Relaxed structures: Fm-3m CoSi2(111) on Cm ScAl3N4(010) [wurtzite (11-20)]

9 cells of CoSi2(111) on 2 of ScAl3N4(010), with [1-10] along [001]; the film is strained by +3.7% and −0.7% in the plane and −0.7% along its normal. The learned potential PET-MAD placed the film on the substrate, for up to three pairs of terminations. DFT then relaxed up to 6 Å on each side of the interface, with the rest of the substrate held and the rest of the film rigid, and the same atoms of each slab alone.

The interface (72 Al, 36 Co, 96 N, 24 Sc and 72 Si atoms), relaxed in r2SCAN+rVV10:
300
Lattice="-11.1839 0 0 -5.5923 -10.1111 0 0 0 43.2" pbc="T T F"
Sc -8.468 -5.122 6.646
Sc -2.876 -5.122 6.646
N -6.631 -0.705 6.727
N -1.039 -0.705 6.727
N -12.135 -5.64 6.93
N -6.543 -5.64 6.93
N -13.919 -8.177 7.013
N -8.327 -8.177 7.013
N -8.405 -3.184 7.007
N -2.813 -3.184 7.007
Al -13.763 -9.981 7.097
Al -8.171 -9.981 7.097
Al -12.369 -2.451 7.131
Al -6.777 -2.451 7.131
Al -12.293 -7.402 7.224
Al -6.701 -7.402 7.224
N -9.457 -5.697 8.341
N -3.865 -5.697 8.341
Sc -11.158 -0.051 8.322
Sc -5.566 -0.051 8.322
Al -11.202 -5.015 8.42
Al -5.61 -5.015 8.42
N -11.178 -8.078 8.518
N -5.586 -8.078 8.518
Al -14.947 -7.564 8.467
Al -9.355 -7.564 8.467
N -11.183 -3.051 8.475
N -5.591 -3.051 8.475
Al -9.316 -2.51 8.463
Al -3.724 -2.51 8.463
N -9.179 -0.597 8.46
N -3.587 -0.597 8.46
Sc -8.412 -5.071 9.999
Sc -2.82 -5.071 9.999
N -6.603 -0.631 9.999
N -1.012 -0.631 9.999
Al -13.936 -10.076 10.067
Al -8.344 -10.076 10.067
N -13.956 -8.103 10.072
N -8.364 -8.103 10.072
Al -12.09 -7.496 10.108
Al -6.498 -7.496 10.108
N -12.001 -5.588 10.064
N -6.409 -5.588 10.064
N -8.4 -2.994 10.087
N -2.808 -2.994 10.087
Al -12.14 -2.508 10.092
Al -6.548 -2.508 10.092
N -11.182 -8.033 11.653
N -5.59 -8.033 11.653
Al -14.914 -7.567 11.653
Al -9.322 -7.567 11.653
N -9.426 -5.697 11.653
N -3.834 -5.697 11.653
Al -11.147 -5.003 11.653
Al -5.555 -5.003 11.653
N -11.145 -3.044 11.653
N -5.553 -3.044 11.653
Al -9.278 -2.43 11.653
Al -3.686 -2.43 11.653
N -9.187 -0.528 11.653
N -3.595 -0.528 11.653
Sc -11.183 -0.002 11.653
Sc -5.591 -0.002 11.653
Al -13.943 -10.059 13.254
Al -8.351 -10.059 13.254
N -13.941 -8.099 13.254
N -8.349 -8.099 13.254
Al -12.074 -7.486 13.254
Al -6.482 -7.486 13.254
N -11.983 -5.584 13.254
N -6.391 -5.584 13.254
Sc -13.979 -5.057 13.254
Sc -8.387 -5.057 13.254
N -8.386 -2.977 13.254
N -2.794 -2.977 13.254
Al -12.117 -2.511 13.254
Al -6.525 -2.511 13.254
N -6.63 -0.641 13.254
N -1.038 -0.641 13.254
N -11.182 -8.033 14.854
N -5.59 -8.033 14.854
Al -14.914 -7.567 14.854
Al -9.322 -7.567 14.854
N -9.426 -5.697 14.854
N -3.834 -5.697 14.854
Al -11.147 -5.003 14.854
Al -5.555 -5.003 14.854
N -11.145 -3.044 14.854
N -5.553 -3.044 14.854
Al -9.278 -2.43 14.854
Al -3.686 -2.43 14.854
N -9.187 -0.528 14.854
N -3.595 -0.528 14.854
Sc -11.183 -0.002 14.854
Sc -5.591 -0.002 14.854
Al -13.943 -10.059 16.455
Al -8.351 -10.059 16.455
N -13.941 -8.099 16.455
N -8.349 -8.099 16.455
Al -12.074 -7.486 16.455
Al -6.482 -7.486 16.455
N -11.983 -5.584 16.455
N -6.391 -5.584 16.455
Sc -13.979 -5.057 16.455
Sc -8.387 -5.057 16.455
N -8.386 -2.977 16.455
N -2.794 -2.977 16.455
Al -12.117 -2.511 16.455
Al -6.525 -2.511 16.455
N -6.63 -0.641 16.455
N -1.038 -0.641 16.455
N -11.182 -8.033 18.056
N -5.59 -8.033 18.056
Al -14.914 -7.567 18.056
Al -9.322 -7.567 18.056
N -9.426 -5.697 18.056
N -3.834 -5.697 18.056
Al -11.147 -5.003 18.056
Al -5.555 -5.003 18.056
N -11.145 -3.044 18.056
N -5.553 -3.044 18.056
Al -9.278 -2.43 18.056
Al -3.686 -2.43 18.056
N -9.187 -0.528 18.056
N -3.595 -0.528 18.056
Sc -11.183 -0.002 18.056
Sc -5.591 -0.002 18.056
Al -8.34 -10.069 19.648
Al -13.95 -10.049 19.635
Al -6.503 -7.495 19.609
N -6.4 -5.59 19.641
N -8.38 -2.996 19.631
N -2.774 -3.011 19.632
Al -6.526 -2.497 19.627
N -13.959 -8.082 19.654
N -8.376 -8.093 19.657
Al -12.089 -7.496 19.656
N -11.989 -5.592 19.665
Sc -13.988 -5.083 19.7
Sc -8.396 -5.074 19.688
Al -12.116 -2.507 19.655
N -6.618 -0.616 19.686
N -1.007 -0.626 19.707
N -5.626 -8.055 21.166
Al -9.393 -7.557 21.239
Al -14.965 -7.535 21.224
Al -5.564 -5.013 21.238
N -5.526 -3.063 21.185
Al -3.658 -2.493 21.229
Al -9.297 -2.45 21.202
N -3.579 -0.589 21.213
N -9.245 -0.541 21.183
N -11.23 -8.044 21.264
N -9.43 -5.683 21.33
Al -11.169 -5.02 21.273
N -11.158 -3.063 21.256
Sc -5.563 -0.012 21.316
N -3.822 -5.667 21.371
Sc -0.042 -0.026 21.396
Al -13.964 -9.988 22.687
Al -6.652 -7.513 22.655
N -8.323 -3.023 22.73
Al -6.528 -2.536 22.697
Al -8.378 -10.074 22.795
N -13.987 -8.072 22.806
N -8.473 -8.136 22.808
N -6.513 -5.626 22.773
N -6.715 -0.685 22.831
Al -12.103 -7.548 22.917
N -11.947 -5.607 22.92
N -2.8 -3.111 22.853
Al -12.122 -2.598 22.871
Sc -8.468 -5.075 22.996
N -1.106 -0.754 23.026
Sc -14.013 -5.202 23.119
N -5.784 -8.316 24.037
N -5.589 -3.115 24.247
N -3.856 -0.543 24.202
N -9.27 -0.349 24.239
Al -15.163 -7.865 24.322
N -10.796 -3.049 24.336
Al -3.806 -2.435 24.315
Al -8.969 -2.23 24.282
N -11.303 -8.308 24.44
Al -5.739 -5.039 24.391
Al -9.491 -7.801 24.468
Al -11.067 -4.97 24.465
N -4.103 -5.972 24.575
N -9.368 -5.865 24.749
Sc -6.01 -0.248 24.672
Sc -11.307 -0.506 24.808
Si -6.334 -8.183 25.629
Si -9.203 -10.105 25.83
Si -14.168 -9.89 25.896
Si -6.305 -2.937 25.996
Si -8.233 -6.15 26.13
Si -10.303 -2.972 26.218
Si -4.449 -6.169 26.313
Si -12.117 -6.188 26.37
Co -12.148 -8.447 26.511
Si -2.641 -2.889 26.479
Co -8.238 -8.352 26.64
Co -8.247 -1.929 26.65
Co -15.667 -8.439 26.821
Co -10.161 -5.173 26.818
Co -6.402 -5.129 26.768
Co -4.563 -1.691 26.933
Co -13.864 -5.079 27.1
Co -11.975 -1.862 27.124
Si -6.471 -0.585 27.521
Si -13.864 -7.35 27.648
Si -10.166 -7.409 27.554
Si -8.273 -4.03 27.591
Si -4.603 -3.922 27.636
Si -10.153 -0.601 27.606
Si -11.956 -4.025 27.715
Si -6.375 -7.263 27.781
Si -2.529 -0.627 27.751
Si -12.015 -8.506 28.997
Si -8.264 -1.77 29.022
Si -8.264 -8.47 29.089
Si -10.115 -5.134 29.138
Si -6.403 -5.083 29.148
Si -15.704 -8.488 29.156
Si -4.534 -1.713 29.201
Si -13.858 -5.101 29.302
Si -11.965 -1.709 29.326
Co -10.157 -7.364 29.836
Co -6.431 -0.575 29.825
Co -13.831 -7.334 29.907
Co -6.406 -7.33 29.941
Co -8.272 -3.974 29.875
Co -11.966 -3.948 29.946
Co -4.553 -3.945 29.916
Co -10.074 -0.583 29.9
Co -2.682 -0.541 29.953
Si -13.835 -9.53 30.64
Si -10.177 -9.538 30.626
Si -11.972 -6.196 30.645
Si -8.292 -6.194 30.626
Si -4.535 -6.188 30.646
Si -10.083 -2.8 30.65
Si -6.435 -2.781 30.621
Si -6.376 -9.538 30.656
Si -2.686 -2.795 30.659
Si -13.851 -7.325 32.202
Si -10.124 -7.325 32.202
Si -6.396 -7.325 32.202
Si -11.987 -3.955 32.202
Si -8.259 -3.955 32.202
Si -4.532 -3.955 32.202
Si -10.123 -0.585 32.202
Si -6.395 -0.585 32.202
Si -2.667 -0.585 32.202
Co -13.855 -9.539 32.941
Co -10.127 -9.539 32.941
Co -6.399 -9.539 32.941
Co -11.99 -6.168 32.941
Co -8.262 -6.168 32.941
Co -4.534 -6.168 32.941
Co -10.126 -2.798 32.941
Co -6.398 -2.798 32.941
Co -2.67 -2.798 32.941
Si -15.716 -8.386 33.692
Si -11.988 -8.386 33.692
Si -8.26 -8.386 33.692
Si -13.851 -5.016 33.692
Si -10.123 -5.016 33.692
Si -6.395 -5.016 33.692
Si -11.987 -1.646 33.692
Si -8.259 -1.646 33.692
Si -4.531 -1.646 33.692
Si -13.856 -9.558 35.242
Si -10.128 -9.558 35.242
Si -6.4 -9.558 35.242
Si -11.992 -6.187 35.242
Si -8.264 -6.187 35.242
Si -4.536 -6.187 35.242
Si -10.127 -2.817 35.242
Si -6.399 -2.817 35.242
Si -2.672 -2.817 35.242
Co -15.722 -8.414 35.981
Co -11.994 -8.414 35.981
Co -8.266 -8.414 35.981
Co -13.857 -5.044 35.981
Co -10.13 -5.044 35.981
Co -6.402 -5.044 35.981
Co -11.993 -1.673 35.981
Co -8.265 -1.673 35.981
Co -4.537 -1.673 35.981
Si -13.857 -7.263 36.585
Si -10.129 -7.263 36.585
Si -6.401 -7.263 36.585
Si -11.993 -3.892 36.585
Si -8.265 -3.892 36.585
Si -4.537 -3.892 36.585
Si -10.129 -0.522 36.585
Si -6.401 -0.522 36.585
Si -2.673 -0.522 36.585

The strained slab of Fm-3m CoSi2(111) alone (36 Co and 72 Si atoms), relaxed in r2SCAN+rVV10:
108
Lattice="-11.1839 0 0 -5.5923 -10.1111 0 0 0 24" pbc="T T F"
Si -13.828 -9.617 6.853
Si -10.1 -9.617 6.853
Si -6.372 -9.617 6.853
Si -11.964 -6.247 6.853
Si -8.236 -6.247 6.853
Si -4.508 -6.247 6.853
Si -10.1 -2.876 6.853
Si -6.372 -2.876 6.853
Si -2.644 -2.876 6.853
Co -15.696 -8.468 7.47
Co -11.968 -8.468 7.47
Co -8.241 -8.468 7.47
Co -13.832 -5.098 7.47
Co -10.104 -5.098 7.47
Co -6.376 -5.098 7.47
Co -11.968 -1.727 7.47
Co -8.24 -1.727 7.47
Co -4.512 -1.727 7.47
Si -13.835 -7.321 8.193
Si -10.107 -7.321 8.193
Si -6.38 -7.321 8.193
Si -11.971 -3.95 8.193
Si -8.243 -3.95 8.193
Si -4.515 -3.95 8.193
Si -10.107 -0.58 8.193
Si -6.379 -0.58 8.193
Si -2.651 -0.58 8.193
Si -15.697 -8.477 9.742
Si -11.969 -8.477 9.742
Si -8.241 -8.477 9.742
Si -13.833 -5.107 9.742
Si -10.105 -5.107 9.742
Si -6.377 -5.107 9.742
Si -11.969 -1.737 9.742
Si -8.241 -1.737 9.742
Si -4.513 -1.737 9.742
Co -13.838 -7.329 10.488
Co -10.11 -7.329 10.488
Co -6.382 -7.329 10.488
Co -11.974 -3.959 10.488
Co -8.246 -3.959 10.488
Co -4.518 -3.959 10.488
Co -10.11 -0.588 10.488
Co -6.381 -0.588 10.488
Co -2.654 -0.588 10.488
Si -13.843 -9.547 11.203
Si -10.115 -9.547 11.203
Si -6.387 -9.547 11.203
Si -11.979 -6.177 11.203
Si -8.251 -6.177 11.203
Si -4.523 -6.177 11.203
Si -10.115 -2.807 11.203
Si -6.386 -2.807 11.203
Si -2.659 -2.807 11.203
Si -13.827 -7.309 12.776
Si -10.099 -7.309 12.776
Si -6.371 -7.309 12.776
Si -11.963 -3.939 12.776
Si -8.235 -3.939 12.776
Si -4.507 -3.939 12.776
Si -10.099 -0.569 12.776
Si -6.371 -0.569 12.776
Si -2.643 -0.569 12.776
Co -13.83 -9.523 13.515
Co -10.102 -9.523 13.515
Co -6.374 -9.523 13.515
Co -11.966 -6.152 13.515
Co -8.238 -6.152 13.515
Co -4.51 -6.152 13.515
Co -10.102 -2.782 13.515
Co -6.374 -2.782 13.515
Co -2.646 -2.782 13.515
Si -15.691 -8.37 14.266
Si -11.963 -8.37 14.266
Si -8.235 -8.37 14.266
Si -13.827 -5 14.266
Si -10.099 -5 14.266
Si -6.371 -5 14.266
Si -11.963 -1.629 14.266
Si -8.235 -1.629 14.266
Si -4.507 -1.629 14.266
Si -13.831 -9.541 15.816
Si -10.103 -9.541 15.816
Si -6.375 -9.541 15.816
Si -11.967 -6.171 15.816
Si -8.239 -6.171 15.816
Si -4.511 -6.171 15.816
Si -10.103 -2.801 15.816
Si -6.375 -2.801 15.816
Si -2.647 -2.801 15.816
Co -15.697 -8.398 16.555
Co -11.969 -8.398 16.555
Co -8.241 -8.398 16.555
Co -13.833 -5.027 16.555
Co -10.105 -5.027 16.555
Co -6.377 -5.027 16.555
Co -11.969 -1.657 16.555
Co -8.241 -1.657 16.555
Co -4.513 -1.657 16.555
Si -13.833 -7.247 17.159
Si -10.105 -7.247 17.159
Si -6.377 -7.247 17.159
Si -11.969 -3.876 17.159
Si -8.241 -3.876 17.159
Si -4.513 -3.876 17.159
Si -10.104 -0.506 17.159
Si -6.376 -0.506 17.159
Si -2.648 -0.506 17.159
